Relaxed structures from a DFT study of the etch step (*GeCl)(*Si)2SiCl + HCl(g) → (*Si)2SiCl2 + *GeHCl (HCl breaking the Si-Ge dimer bond) on Si0.5Ge0.5(100)-(2×1), with one Cl on each dimer atom

They can include metastable forms, forms that only their symmetry keeps from distorting, and reference structures, such as a clean host or a free molecule. Many lattices were held, and may come from another functional. Learned potentials proposed many of the starting structures, and made any amorphous part.

A slab (9 Cl, 28 Ge, 17 H and 28 Si atoms), relaxed in r2SCAN+rVV10 with the first 32 atoms held:
82
Lattice="11.0667 0 0 0 11.0667 0 0 0 27.5" pbc="T T F"
H 3.596 0.844 6.008
H 9.13 0.837 6.005
H 4.705 1.918 6.013
H 10.255 1.961 6.027
H 0.814 3.578 6.035
H 6.37 3.603 6.013
H 1.926 4.693 6.019
H 7.489 4.716 6.039
H 9.122 6.337 6.039
H 3.593 6.367 6
H 4.722 7.495 6.027
H 10.248 7.492 6.04
H 0.82 9.111 6.042
H 6.348 9.117 6.04
H 1.931 10.231 6.012
H 7.464 10.232 6.009
Ge 2.767 0 6.954
Ge 8.3 0 6.954
Si 0 2.767 6.954
Ge 5.533 2.767 6.954
Ge 2.767 5.533 6.954
Si 8.3 5.533 6.954
Si 0 8.3 6.954
Si 5.533 8.3 6.954
Si 1.383 1.383 8.337
Ge 6.917 1.383 8.337
Si 4.15 4.15 8.337
Ge 9.683 4.15 8.337
Si 1.383 6.917 8.337
Si 6.917 6.917 8.337
Ge 4.15 9.683 8.337
Ge 9.683 9.683 8.337
Si 2.722 2.807 9.666
Si 0.051 5.513 9.7
Ge 5.538 5.533 9.722
Ge 2.753 8.281 9.74
Si 8.257 8.299 9.682
Si 5.546 11.048 9.713
Ge 0.002 0.045 9.761
Ge 8.332 2.744 9.785
Ge 4.109 1.384 10.989
Ge 9.66 6.897 10.992
Si 1.364 4.122 11.122
Si 6.939 4.165 11.071
Si 1.401 9.703 11.066
Si 9.716 1.402 11.223
Ge 4.16 6.92 11.217
Ge 6.905 9.663 11.16
Ge 5.533 2.775 12.374
Si 8.28 5.54 12.385
Ge 11.05 8.326 12.374
Si 2.767 11.055 12.383
Si 0.036 2.764 12.571
Ge 2.726 5.485 12.598
Si 5.538 8.304 12.638
Ge 8.338 11.061 12.62
Si 1.432 1.293 13.832
Si 4.108 9.769 13.85
Ge 6.831 1.416 13.934
Ge 4.217 4.098 13.948
Ge 9.656 4.226 13.877
Si 6.969 6.846 13.856
Ge 1.29 6.957 13.924
Si 9.77 9.631 13.91
Si 5.015 0.44 15.138
Ge 3.267 2.177 15.125
Ge 7.758 3.326 15.146
Si 6.037 5.1 15.138
Ge 8.809 7.782 15.104
Ge 2.247 8.88 15.08
Si 0.479 10.607 15.09
Si 10.546 6.037 15.167
Cl 0.007 0.029 17.019
Cl 5.551 5.638 17.049
Cl 11.016 5.557 17.094
Cl 8.254 8.32 17.125
Cl 2.774 8.4 17.141
Cl 5.506 10.989 17.051
Cl 2.702 2.668 17.158
Cl 8.269 2.828 17.19
H 0.879 8.45 18.751
Cl 0.065 8.369 19.742

A slab (9 Cl, 28 Ge, 17 H and 28 Si atoms), relaxed in r2SCAN+rVV10 with the first 32 atoms held:
82
Lattice="11.0667 0 0 0 11.0667 0 0 0 27.5" pbc="T T F"
H 3.596 0.844 6.008
H 9.13 0.837 6.005
H 4.705 1.918 6.013
H 10.255 1.961 6.027
H 0.814 3.578 6.035
H 6.37 3.603 6.013
H 1.926 4.693 6.019
H 7.489 4.716 6.039
H 9.122 6.337 6.039
H 3.593 6.367 6
H 4.722 7.495 6.027
H 10.248 7.492 6.04
H 0.82 9.111 6.042
H 6.348 9.117 6.04
H 1.931 10.231 6.012
H 7.464 10.232 6.009
Ge 2.767 0 6.954
Ge 8.3 0 6.954
Si 0 2.767 6.954
Ge 5.533 2.767 6.954
Ge 2.767 5.533 6.954
Si 8.3 5.533 6.954
Si 0 8.3 6.954
Si 5.533 8.3 6.954
Si 1.383 1.383 8.337
Ge 6.917 1.383 8.337
Si 4.15 4.15 8.337
Ge 9.683 4.15 8.337
Si 1.383 6.917 8.337
Si 6.917 6.917 8.337
Ge 4.15 9.683 8.337
Ge 9.683 9.683 8.337
Si 2.723 2.806 9.666
Si 0.051 5.513 9.7
Ge 5.538 5.532 9.722
Ge 2.752 8.283 9.74
Si 8.255 8.3 9.681
Si 5.546 11.048 9.713
Ge 0.001 0.045 9.76
Ge 8.331 2.744 9.786
Ge 4.111 1.385 10.99
Ge 9.659 6.897 10.989
Si 1.365 4.121 11.122
Si 6.938 4.165 11.072
Si 1.4 9.705 11.066
Si 9.715 1.401 11.224
Ge 4.16 6.921 11.215
Ge 6.905 9.664 11.162
Ge 5.534 2.774 12.379
Si 8.28 5.54 12.385
Ge 11.049 8.325 12.371
Si 2.768 11.056 12.382
Si 0.037 2.763 12.571
Ge 2.728 5.485 12.596
Si 5.539 8.303 12.638
Ge 8.337 11.062 12.623
Si 1.434 1.293 13.832
Si 4.108 9.77 13.848
Ge 6.83 1.413 13.941
Ge 9.658 4.226 13.876
Si 6.968 6.844 13.857
Ge 1.288 6.955 13.919
Si 9.77 9.63 13.908
Ge 4.218 4.099 13.951
Si 5.01 0.44 15.145
Ge 3.266 2.179 15.127
Ge 7.763 3.323 15.149
Si 6.041 5.097 15.141
Ge 8.808 7.781 15.103
Ge 2.246 8.877 15.073
Si 0.48 10.606 15.088
Si 10.547 6.038 15.166
Cl 0.007 0.032 17.015
Cl 5.566 5.629 17.056
Cl 11.022 5.566 17.093
Cl 8.26 8.324 17.124
Cl 2.786 8.391 17.128
Cl 5.49 10.99 17.062
Cl 2.698 2.679 17.157
Cl 8.28 2.84 17.195
H 0.928 8.458 18.733
Cl 0.157 8.384 19.758

A slab (9 Cl, 28 Ge, 17 H and 28 Si atoms), relaxed in r2SCAN+rVV10 with the first 32 atoms held:
82
Lattice="11.0667 0 0 0 11.0667 0 0 0 27.5" pbc="T T F"
H 3.596 0.844 6.008
H 9.13 0.837 6.005
H 4.705 1.918 6.013
H 10.255 1.961 6.027
H 0.814 3.578 6.035
H 6.37 3.603 6.013
H 1.926 4.693 6.019
H 7.489 4.716 6.039
H 9.122 6.337 6.039
H 3.593 6.367 6
H 4.722 7.495 6.027
H 10.248 7.492 6.04
H 0.82 9.111 6.042
H 6.348 9.117 6.04
H 1.931 10.231 6.012
H 7.464 10.232 6.009
Ge 2.767 0 6.954
Ge 8.3 0 6.954
Si 0 2.767 6.954
Ge 5.533 2.767 6.954
Ge 2.767 5.533 6.954
Si 8.3 5.533 6.954
Si 0 8.3 6.954
Si 5.533 8.3 6.954
Si 1.383 1.383 8.337
Ge 6.917 1.383 8.337
Si 4.15 4.15 8.337
Ge 9.683 4.15 8.337
Si 1.383 6.917 8.337
Si 6.917 6.917 8.337
Ge 4.15 9.683 8.337
Ge 9.683 9.683 8.337
Si 2.721 2.807 9.666
Si 0.05 5.513 9.699
Ge 5.537 5.532 9.723
Ge 2.753 8.282 9.74
Si 8.256 8.299 9.682
Si 5.545 11.049 9.713
Ge 0.002 0.045 9.76
Ge 8.331 2.744 9.785
Ge 4.11 1.385 10.989
Ge 9.66 6.897 10.99
Si 1.363 4.123 11.122
Si 6.939 4.165 11.072
Si 1.401 9.704 11.066
Si 9.715 1.402 11.223
Ge 4.159 6.921 11.216
Ge 6.903 9.664 11.16
Ge 5.533 2.775 12.376
Si 8.279 5.541 12.385
Ge 11.05 8.327 12.372
Si 2.767 11.056 12.382
Si 0.034 2.765 12.571
Ge 2.724 5.487 12.597
Si 5.536 8.306 12.638
Ge 8.335 11.063 12.62
Si 1.431 1.295 13.829
Ge 6.828 1.415 13.938
Ge 4.215 4.099 13.948
Ge 9.654 4.227 13.878
Si 6.966 6.846 13.854
Ge 1.286 6.956 13.922
Si 9.767 9.631 13.905
Si 4.105 9.77 13.851
Si 5.008 0.442 15.142
Ge 3.262 2.181 15.126
Ge 7.755 3.327 15.147
Si 6.035 5.102 15.137
Ge 8.805 7.784 15.101
Ge 2.24 8.88 15.077
Si 0.476 10.609 15.083
Si 10.542 6.04 15.167
Cl 0.003 0.037 17.011
Cl 5.55 5.646 17.047
Cl 11.013 5.572 17.097
Cl 8.259 8.333 17.121
Cl 2.759 8.401 17.139
Cl 5.495 10.99 17.056
Cl 2.697 2.691 17.154
Cl 8.268 2.846 17.194
H 0.887 8.547 18.75
Cl 0.135 8.488 19.79

A slab (9 Cl, 28 Ge, 17 H and 28 Si atoms), relaxed in r2SCAN+rVV10 with the first 32 atoms held:
82
Lattice="11.0667 0 0 0 11.0667 0 0 0 27.5" pbc="T T F"
H 3.596 0.844 6.008
H 9.13 0.837 6.006
H 4.704 1.918 6.013
H 10.255 1.961 6.027
H 0.814 3.578 6.035
H 6.37 3.603 6.013
H 1.926 4.693 6.019
H 7.489 4.716 6.039
H 9.122 6.337 6.039
H 3.593 6.368 6
H 4.722 7.494 6.027
H 10.248 7.492 6.04
H 0.82 9.111 6.042
H 6.348 9.117 6.04
H 1.931 10.231 6.012
H 7.464 10.232 6.009
Ge 2.767 0 6.954
Ge 8.3 0 6.954
Si 0 2.767 6.954
Ge 5.533 2.767 6.954
Ge 2.767 5.533 6.954
Si 8.3 5.533 6.954
Si 0 8.3 6.954
Si 5.533 8.3 6.954
Si 1.383 1.383 8.337
Ge 6.917 1.383 8.337
Si 4.15 4.15 8.337
Ge 9.683 4.15 8.337
Si 1.383 6.917 8.337
Si 6.917 6.917 8.337
Ge 4.15 9.683 8.337
Ge 9.683 9.683 8.337
Si 2.721 2.791 9.66
Si 0.04 5.52 9.698
Ge 5.539 5.53 9.719
Ge 2.751 8.283 9.74
Si 8.272 8.301 9.676
Si 5.538 11.057 9.713
Ge 0 0.045 9.772
Ge 8.335 2.74 9.792
Ge 4.091 1.371 11.013
Ge 9.672 6.918 11.012
Si 1.329 4.084 11.087
Si 6.937 4.164 11.072
Si 1.401 9.701 11.08
Ge 6.941 9.695 11.128
Si 9.715 1.398 11.246
Ge 4.163 6.92 11.207
Ge 5.531 2.765 12.375
Si 8.281 5.55 12.379
Ge 0.003 8.341 12.424
Si 2.751 11.032 12.427
Ge 2.705 5.427 12.513
Si 0.025 2.757 12.605
Si 5.594 8.329 12.564
Ge 8.341 0 12.662
Si 6.972 6.884 13.816
Si 4.21 9.766 13.802
Si 1.424 1.279 13.886
Ge 4.172 4.089 13.903
Ge 9.603 4.224 13.902
Ge 1.281 6.834 13.867
Ge 6.826 1.45 13.976
Si 9.78 9.631 13.972
Ge 2.575 8.525 14.982
H 1.459 9.624 14.97
Ge 3.265 2.184 15.143
Si 5.926 5.201 15.057
Ge 8.804 7.77 15.124
Si 5.017 0.446 15.16
Ge 7.617 3.456 15.159
Si 10.534 6.013 15.179
Si 0.041 11.048 15.323
Cl 9.731 1.398 15.945
Cl 5.423 5.763 16.951
Cl 3.019 8.109 17.038
Cl 11.036 5.526 17.095
Cl 8.24 8.304 17.147
Cl 5.487 10.974 17.073
Cl 2.698 2.703 17.169
Cl 0.659 10.473 17.196
Cl 7.798 3.318 17.328
